Relaxed structures: Fddd TiSi2(001) on I-42d ZnSiAs2(110)

7 cells of TiSi2(001) on 3 of ZnSiAs2(110), with [010] along [1-10]; the film is strained by −2.2% and −3.9% in the plane and +1.3% along its normal. The learned potential PET-MAD placed the film on the substrate, for up to three pairs of terminations. DFT then relaxed up to 6 Å on each side of the interface, with the rest of the substrate held and the rest of the film rigid, and the same atoms of each slab alone.

The strained slab of Fddd TiSi2(001) alone (84 Si and 42 Ti atoms), relaxed in r2SCAN+rVV10:
126
Lattice="4.6433 6.4012 0 -15.5586 6.4012 0 0 0 24" pbc="T T F"
Si -0.061 0.036 6.61
Si 1.443 2.114 6.61
Ti -1.2 2.447 6.568
Si -3.843 2.78 6.61
Si -6.552 3.028 6.61
Ti 3.013 4.276 6.568
Si 0.37 4.608 6.61
Si -2.34 4.857 6.61
Ti -4.982 5.19 6.568
Si -7.625 5.523 6.61
Si -10.334 5.772 6.61
Ti -12.977 6.105 6.568
Si 1.873 6.686 6.61
Ti -0.769 7.019 6.568
Si -3.412 7.352 6.61
Si -6.122 7.601 6.61
Ti -8.764 7.934 6.568
Si -11.407 8.266 6.61
Ti -4.551 9.762 6.568
Si -7.194 10.095 6.61
Si -9.903 10.344 6.61
Si -0.664 1.195 8.762
Ti -3.307 1.532 8.772
Ti 0.906 3.361 8.772
Si -1.737 3.699 8.762
Si -4.446 3.938 8.762
Ti -7.089 4.276 8.772
Si -9.732 4.613 8.762
Si 2.476 5.528 8.762
Si -0.233 5.767 8.762
Ti -2.876 6.105 8.772
Si -5.519 6.442 8.762
Si -8.228 6.681 8.762
Ti -10.871 7.019 8.772
Si -13.514 7.357 8.762
Si -1.307 8.271 8.762
Si -4.015 8.51 8.762
Ti -6.658 8.848 8.772
Si -9.301 9.186 8.762
Si -12.01 9.425 8.762
Si -7.797 11.254 8.762
Ti -10.44 11.591 8.772
Ti 0.691 1.075 10.915
Si -1.951 1.41 10.923
Si 2.261 3.239 10.923
Si -0.45 3.483 10.923
Ti -3.091 3.818 10.915
Si -5.734 4.153 10.923
Si -8.444 4.398 10.923
Ti -11.086 4.732 10.915
Si 3.763 5.312 10.923
Ti 1.121 5.647 10.915
Si -1.521 5.982 10.923
Si -4.232 6.227 10.923
Ti -6.873 6.561 10.915
Si -9.515 6.897 10.923
Si -12.226 7.141 10.923
Si -0.019 8.056 10.923
Ti -2.661 8.39 10.915
Si -5.303 8.726 10.923
Si -8.014 8.97 10.923
Ti -10.655 9.305 10.915
Si -9.085 11.469 10.923
Si 0.151 2.331 13.059
Si -2.551 2.563 13.062
Ti -5.198 2.904 13.068
Si -7.844 3.245 13.059
Si 1.661 4.392 13.062
Ti -0.985 4.733 13.068
Si -3.631 5.074 13.059
Si -6.333 5.307 13.062
Ti -8.98 5.647 13.068
Si -11.626 5.989 13.059
Si -14.328 6.221 13.062
Ti 3.227 6.562 13.068
Si 0.581 6.903 13.059
Si -2.121 7.136 13.062
Ti -4.767 7.476 13.068
Si -7.413 7.817 13.059
Si -10.115 8.05 13.062
Ti -12.762 8.391 13.068
Si -5.902 9.879 13.062
Ti -8.549 10.22 13.068
Si -11.195 10.561 13.059
Si -0.049 0.026 15.206
Si 1.432 2.127 15.205
Ti -1.201 2.446 15.201
Si -3.831 2.769 15.206
Si -6.563 3.041 15.205
Ti 3.012 4.275 15.201
Si 0.382 4.598 15.206
Si -2.35 4.87 15.205
Ti -4.983 5.189 15.201
Si -7.613 5.513 15.206
Si -10.345 5.785 15.205
Ti -12.977 6.104 15.201
Si 1.863 6.699 15.205
Ti -0.77 7.018 15.201
Si -3.4 7.341 15.206
Si -6.132 7.614 15.205
Ti -8.765 7.933 15.201
Si -11.395 8.256 15.206
Ti -4.552 9.762 15.201
Si -7.182 10.085 15.206
Si -9.914 10.357 15.205
Si -0.623 1.161 17.32
Si -1.769 3.731 17.319
Si -4.405 3.905 17.32
Si -9.764 4.645 17.319
Si 2.443 5.559 17.319
Si -0.192 5.733 17.32
Si -5.551 6.474 17.319
Si -8.187 6.648 17.32
Si -13.546 7.388 17.319
Si -1.339 8.303 17.319
Si -3.974 8.477 17.32
Si -9.333 9.217 17.319
Si -11.969 9.391 17.32
Si -7.756 11.22 17.32
Ti -3.304 1.531 17.405
Ti 0.909 3.36 17.405
Ti -7.086 4.274 17.405
Ti -2.873 6.103 17.405
Ti -10.868 7.018 17.405
Ti -6.655 8.847 17.405
Ti -10.437 11.59 17.405
